Relaxed structures: amorphous Si42Mg38Ta20 oxide

A learned potential made each cell by melting and quenching, and set its density. DFT then relaxed only the atoms.

A cell of the glass (Mg11O50Si12Ta6), relaxed in r2SCAN:
79
Lattice="10.1816 0 0 0 10.1816 0 0 0 10.1816" pbc="T T T"
Mg 2.813 7.14 0.264
Ta 8.575 0.258 0.438
O 0.051 9.239 0.403
O 3.816 2.844 0.527
Mg 1.97 1.878 0.668
O 2.966 5.343 0.871
O 4.653 7.601 0.895
O 2.562 10.051 0.886
Ta 5.675 2.423 1.001
O 7.046 1.057 1.389
O 10.15 1.619 1.356
O 6.445 3.941 1.427
Mg 7.362 5.595 1.729
O 1.463 7.31 1.78
O 8.396 9.292 2.068
O 9.021 6.377 2.202
Ta 9.906 7.921 2.154
Si 4.884 7.562 2.512
Mg 2.183 5.429 2.64
Mg 3.414 0.055 2.658
O 4.749 1.727 2.716
O 2.299 1.91 2.823
O 6.023 6.49 2.868
O 5.12 9.107 2.939
Mg 6.817 10.045 2.96
Ta 0.203 2.35 3.079
O 0.813 4.067 3.085
O 3.704 4.26 3.347
Si 3.61 2.677 3.512
O 8.573 2.672 3.524
O 3.58 7.064 3.552
O 10.038 8.388 3.924
Mg 5.322 5.129 4.14
O 2.537 9.417 4.213
O 0.192 0.911 4.38
O 6.305 3.545 4.381
O 6.982 0.904 4.648
Si 7.48 2.573 4.706
Si 3.022 8.004 4.845
O 3.577 2.38 5.11
Ta 0.664 9.494 5.315
O 6.645 8.643 5.639
O 1.674 7.654 5.684
Si 6.395 0.055 5.939
O 5.674 5.965 5.915
O 4.161 8.041 5.964
O 4.845 0.41 6.171
O 8.156 2.654 6.181
Si 5.618 7.505 6.369
O 1.629 0.441 6.546
Si 4.292 1.911 6.477
O 9.731 8.951 6.696
O 5.582 2.783 6.922
O 7.211 0.429 7.273
O 0.669 2.817 7.539
Mg 5.51 4.725 7.451
Mg 0.712 7.215 7.477
Si 1.672 1.547 7.675
O 3.233 2.013 7.696
Mg 8.05 8.55 7.682
O 1.384 5.453 7.804
Ta 7.4 2.345 7.946
O 8.901 6.735 7.948
O 6.057 7.68 7.896
O 7.354 4.365 8.133
Si 0.779 4.181 8.485
O 4.221 4.814 8.82
Si 8.335 5.521 8.848
O 1.356 0.798 9.111
O 1.915 8.239 9.063
O 8.626 1.607 9.192
O 9.572 4.529 9.285
O 6.069 2.15 9.363
O 1.801 3.567 9.642
O 7.667 9.19 9.609
Mg 6.218 7.679 9.803
Si 1.548 9.542 9.913
Si 3.304 4.24 9.957
O 7.44 6.157 10.046

A cell of the glass (Mg11O50Si12Ta6), relaxed in r2SCAN:
79
Lattice="10.1816 0 0 0 10.1816 0 0 0 10.1816" pbc="T T T"
Mg 6.107 1.339 0.137
O 7.256 6.949 0.104
O 9.882 7.797 0.134
Si 8.287 8.083 0.514
O 7.37 2.762 0.816
Si 0.357 4.167 0.814
Mg 5.926 5.757 0.764
O 4.784 0.066 0.866
O 4.46 4.378 0.873
O 1.133 5.586 0.892
Ta 1.416 7.574 0.93
O 2.013 9.549 0.987
O 1.56 3.185 1.423
Ta 1.517 1.136 1.667
O 9.347 4.146 1.892
Mg 2.914 4.632 1.989
O 3.044 6.732 2.045
Si 7.887 3.51 2.147
O 8.27 8.405 2.096
O 6.892 4.814 2.328
Si 4.441 0.185 2.446
O 3.152 1.211 2.661
O 0.644 7.978 2.689
O 0.172 0.992 2.811
O 5.499 6.702 2.896
O 4.053 8.927 3.095
Si 4.001 7.337 3.193
O 5.573 0.95 3.296
O 7.905 2.837 3.612
Si 6.643 5.783 3.633
Ta 9.236 8.005 3.734
O 3.756 4.048 3.768
O 7.939 6.626 3.962
Mg 4.632 2.329 4.522
O 8.679 9.595 4.525
O 3.597 6.669 4.614
Mg 6.849 0.291 4.653
Mg 10.081 0.779 4.753
O 1.642 4.947 4.911
Si 3.26 5.077 4.911
O 6.322 4.9 4.965
O 0.034 7.094 5.165
O 1.609 0.407 5.429
O 5.615 9.116 5.407
Ta 7.942 3.235 5.555
O 6.353 2.011 5.685
O 9.335 4.622 5.669
Si 0.417 5.654 5.777
O 9.067 1.912 5.961
O 3.795 1.697 6.291
O 4.046 4.745 6.307
Si 2.383 1.055 6.614
O 6.948 6.804 6.83
Ta 5.81 5.385 6.995
Ta 5.824 8.484 7.065
O 7.216 3.972 7.303
O 1.064 5.719 7.268
O 7.555 9.303 7.339
O 4.563 6.997 7.442
Mg 5.426 1.533 7.461
O 1.308 2.136 7.471
O 2.27 0.085 8.06
O 9.719 0.187 8.145
Mg 2.786 6.343 8.124
Mg 1.188 3.985 8.155
O 5.009 9.775 8.197
Si 8.151 0.024 8.511
Si 0.9 0.901 8.529
O 7.33 1.428 8.626
O 2.924 4.443 8.892
O 5.532 4.98 8.913
Mg 8.019 3.268 9.082
O 4.812 2.441 9.171
O 9.932 3.838 9.519
Si 4.336 3.952 9.5
O 2.601 7.636 9.594
Mg 3.54 9.443 9.569
O 0.84 1.363 10.029
O 7.928 9.532 9.973

A cell of the glass (Mg11O50Si12Ta6), relaxed in r2SCAN:
79
Lattice="10.1816 0 0 0 10.1816 0 0 0 10.1816" pbc="T T T"
Mg 6.392 3.627 0.038
O 2.705 6.229 0.012
O 5.095 7.527 0.083
Ta 9.051 5.235 0.325
O 1.924 0.514 0.833
O 5.489 1.726 0.772
O 7.979 6.693 0.954
O 5.399 4.945 1.052
O 7.992 4.005 1.223
Mg 6.679 8.251 1.18
Si 8.589 0.658 1.311
Mg 9.648 7.814 1.334
O 8.375 9.269 1.255
Ta 4.073 6.275 1.354
O 10.151 5.52 1.978
O 9.964 1.029 2.114
Si 1.145 0.142 2.225
O 7.542 1.448 2.237
Mg 6.939 5.44 2.349
O 0.814 8.758 2.403
O 5.726 9.515 2.426
O 3.218 4.965 2.49
O 5.743 6.961 2.582
O 3.4 7.609 2.7
Ta 5.647 1.213 2.948
O 4.286 2.537 2.942
O 1.914 0.747 3.528
Si 3.757 3.928 3.601
Si 9.78 5.183 3.561
Mg 1.7 7.564 3.735
O 8.272 5.775 3.78
Mg 8.451 2.121 3.928
O 9.776 3.598 3.908
Ta 5.045 8.224 3.869
O 4.357 0.01 4.276
O 6.556 1.739 4.42
O 5.078 4.575 4.381
O 0.616 6.056 4.522
O 2.59 3.641 4.639
Si 2.815 0.209 4.83
Mg 1.008 2.527 4.798
O 6.574 8.195 4.811
O 9.727 1.174 5.18
O 2.35 8.867 5.182
O 4.278 6.857 5.295
Mg 8.086 7.048 5.266
O 9.455 8.476 5.529
Si 4.944 5.41 5.806
O 2.566 1.332 5.935
O 6.451 5.65 6.41
Ta 9.659 9.998 6.441
Mg 2.926 3.217 6.535
Mg 0.469 5.707 6.532
Mg 3.076 7.715 6.666
O 0.951 3.735 6.824
O 4.075 4.675 6.906
O 8.807 6.173 6.968
O 8.125 0.098 7.545
Si 7.399 5.989 7.727
O 1.7 6.731 7.682
O 0.905 9.957 7.664
O 9.04 2.477 7.78
O 4.377 8.46 7.779
Si 0.306 3.14 8.19
O 6.823 7.416 8.289
Si 8.05 1.415 8.488
O 6.489 1.94 8.665
O 1.359 2.057 8.785
Si 5.5 8.2 8.833
O 3.929 0.912 8.913
O 7.515 4.947 8.977
Ta 2.133 0.32 9.145
O 0.046 4.264 9.303
Si 1.636 7.063 9.273
O 2.098 8.633 9.466
O 6.078 9.65 9.488
Si 5.431 0.955 9.554
O 0.134 6.909 9.885
O 8.648 1.229 9.974

A cell of the glass (Mg11O50Si12Ta6), relaxed in r2SCAN:
79
Lattice="10.1816 0 0 0 10.1816 0 0 0 10.1816" pbc="T T T"
Si 2.197 5.636 0.236
O 6.552 9.448 0.428
O 6.962 4.266 0.51
O 0.732 4.893 0.498
Mg 2.212 0.473 0.563
Si 7.6 5.711 0.551
O 6.543 6.888 0.893
O 0.264 0.761 1.169
Mg 9.999 9.036 1.158
O 1.803 8.723 1.357
O 5.389 1.822 1.462
Mg 7.291 2.649 1.611
O 2.786 6.166 1.672
O 8.756 5.597 1.782
O 9.456 3.112 1.943
Si 10.098 4.63 1.892
O 8.561 8.299 2.223
Ta 6.693 8.375 2.154
O 4.62 8.57 2.156
O 2.907 1.474 2.344
Si 9.839 1.563 2.395
Ta 2.988 7.958 2.568
O 8.348 1.031 2.832
Ta 4.563 2.319 3.095
O 0.731 5.057 3.166
O 4.686 4.195 3.379
Mg 2.713 4.853 3.45
O 6.624 6.985 3.521
Mg 8.634 6.547 3.558
O 0.519 1.398 3.718
O 6.455 2.22 3.788
O 6.585 9.607 3.81
O 2.356 9.186 3.944
Si 7.29 0.859 4.108
O 3.314 6.708 4.132
Ta 2.31 0.857 4.234
O 2.55 3.008 4.354
O 4.229 1.062 4.495
Mg 6.052 5.336 4.493
O 8.087 5.017 4.84
O 8.807 7.827 5.02
O 1.078 7.196 5.236
Mg 6.864 8.063 5.351
O 7.776 0.784 5.646
Si 2.529 6.617 5.556
O 2.424 5.033 5.78
O 1.819 1.271 6.039
Ta 1.763 3.204 6.109
O 10.133 3.635 6.083
O 5.721 6.579 6.06
Si 9.901 7.409 6.073
Si 8.77 4.6 6.259
O 3.291 7.289 6.818
O 9.529 6.009 6.879
Si 7.688 0.142 7.165
O 7.422 8.728 7.171
O 7.797 3.953 7.302
O 0.195 8.345 7.293
Si 4.759 6.632 7.35
O 9.151 0.459 7.845
O 2.681 3.245 7.767
O 4.587 5.086 7.843
O 6.388 0.691 7.977
Si 10.178 9.523 8.442
O 5.053 7.642 8.561
Si 3.912 3.855 8.657
Mg 10.035 6.753 8.842
Mg 7.013 3.364 8.899
Mg 3.123 8.588 8.89
O 1.473 9.901 8.933
O 5.042 2.77 8.999
Mg 7.004 7.978 9.094
O 1.878 6.787 9.34
O 8.23 6.228 9.358
O 9.414 8.607 9.56
O 3.97 0.08 9.826
Ta 5.737 0.878 9.81
O 3.219 4.453 10
O 7.403 1.801 10.065

A cell of the glass (Mg11O52Si13Ta6), relaxed in r2SCAN:
82
Lattice="10.3201 0 0 0 10.3201 0 0 0 10.3201" pbc="T T T"
O 2.466 6.101 0.107
O 3.588 0.338 0.375
Ta 2.713 2.114 0.45
O 1.292 3.35 0.442
Ta 9.579 3.266 0.701
Si 4.252 9.212 0.676
O 1.122 8.476 0.793
O 9.081 9.737 0.831
Ta 7.165 5.392 0.918
O 5.873 9.218 0.896
Ta 7.358 0.323 1.212
O 1.026 0.874 1.39
Si 0.28 9.688 1.434
O 8.68 1.882 1.517
O 8.926 4.97 1.642
Ta 2.227 7.028 1.681
O 6.066 4.155 1.887
O 3.509 8.42 1.885
O 3.788 2.643 2.045
O 6.148 1.506 2.186
O 6.966 6.862 2.178
Si 5.342 2.847 2.559
O 0.118 3.273 2.649
O 0.727 6.744 2.794
O 3.161 5.797 2.947
O 7.448 9.425 3.095
O 0.164 9.644 3.08
Mg 10.117 5.089 3.316
Ta 0.216 1.47 3.373
Si 6.762 7.983 3.369
O 5.211 8.025 3.753
O 5.329 3.052 4.241
Mg 0.232 7.924 4.277
O 9.08 1.355 4.427
O 1.589 1.707 4.482
Si 3.195 5.859 4.571
O 3.708 10.094 4.594
O 7.517 7.568 4.8
Mg 3.429 1.6 4.941
O 9.579 6.085 4.925
O 2.942 7.461 4.922
Si 4.167 8.616 4.856
Mg 8.234 10.031 4.942
O 7.175 4.928 5.06
O 4.617 5.383 5.205
O 2.051 4.91 5.301
Si 5.732 4.22 5.399
Si 8.097 6.206 5.506
O 9.993 9.024 5.753
O 4.94 8.511 6.291
O 7.007 0.116 6.429
O 3.398 2.905 6.428
Si 2.264 4.035 6.722
O 5.915 3.729 6.963
Si 5.732 9.671 7.119
O 0.949 3.14 7.207
O 7.988 6.279 7.196
Si 0.136 9.27 7.265
O 4.586 0.42 7.626
O 10.154 0.562 7.58
Mg 4.64 2.356 7.829
O 2.715 5.13 7.849
O 1.558 8.74 7.813
Si 0.579 1.916 8.23
O 9.204 8.607 8.176
Mg 6.986 4.745 8.321
O 6.507 8.927 8.314
Mg 7.994 10.27 8.302
Si 8.89 7.001 8.501
O 10.244 6.229 8.611
Mg 1.73 6.774 8.606
Mg 3.029 9.897 8.609
O 1.918 1.31 8.959
O 9.771 2.409 9.271
Mg 3.804 4.968 9.527
O 3.914 3.004 9.611
Mg 5.957 7.704 9.606
O 4.017 8.389 9.605
O 7.16 0.849 9.823
O 5.698 5.612 9.782
O 7.868 6.847 9.763
O 7.955 4.075 9.962

A cell of the glass (Mg11O50Si12Ta6), relaxed in r2SCAN:
79
Lattice="10.1816 0 0 0 10.1816 0 0 0 10.1816" pbc="T T T"
O 2.477 2.357 0.341
Si 1.949 3.934 0.398
O 6.234 5.028 0.447
O 5.759 7.823 0.512
Mg 3.638 8.418 0.545
O 9.511 0.615 0.89
O 0.426 3.964 0.979
O 9.517 6.566 0.984
Mg 8.816 2.42 1.525
O 2.912 4.711 1.472
Si 6.531 4.909 2.035
O 3.312 7.284 2.023
O 8.077 4.334 2.091
Si 6.282 8.004 2.053
Ta 9.804 5.264 2.412
Si 2.907 5.891 2.627
O 7.724 8.483 2.588
Mg 9.129 9.842 2.599
O 6.352 6.424 2.692
O 5.24 9.078 2.722
O 5.618 3.835 2.809
O 8.041 1.306 3.004
O 1.341 5.993 3.162
O 0.053 3.627 3.561
O 9.072 6.239 3.82
O 0.902 1.143 3.873
O 5.339 1.519 3.924
O 2.657 3.042 4.034
O 3.782 5.427 3.968
O 0.441 8.854 4.128
Si 7.012 1.481 4.201
Si 1.093 2.709 4.338
Mg 7.487 7.268 4.346
Ta 4.472 3.526 4.408
O 3.036 9.721 4.357
Ta 4.96 9.692 4.588
Si 1.456 9.985 4.617
Mg 0.488 6.991 4.722
O 7.379 2.827 5.015
O 6.914 0.096 5.096
O 5.627 7.959 5.084
O 5.791 4.8 5.497
Mg 4.492 6.39 5.808
O 0.823 2.653 5.979
O 4.43 2.701 6.074
Si 7.031 3.923 6.184
O 8.262 7.576 6.194
O 1.407 0.095 6.285
O 8.262 4.946 6.415
O 4.732 10.021 6.529
O 3.022 5.207 6.697
O 0.357 6.296 6.656
O 2.776 7.729 6.813
Mg 6.772 8.787 6.881
Si 8.903 6.315 6.988
Si 0.982 1.489 7.087
Mg 5.74 1.374 7.344
O 6.791 3.05 7.496
Mg 3.099 9.509 7.45
Mg 3.6 3.618 7.676
O 5.878 7.217 7.743
Ta 2.067 6.35 7.863
O 2.339 1.772 7.967
O 9.931 1.21 8.075
O 7.161 0.101 8.168
O 4.997 4.722 8.527
O 8.699 6.353 8.609
O 4.626 2.053 8.963
O 2.101 4.553 9.067
O 0.895 7.271 9.159
Ta 8.62 0.555 9.342
Ta 5.336 6.366 9.255
O 3.545 6.965 9.259
Si 3.194 1.441 9.4
Mg 6.25 3.325 9.372
O 3.187 10.003 9.503
O 8.911 8.764 9.599
Si 9.542 7.283 9.689
O 7.711 2.096 10.025
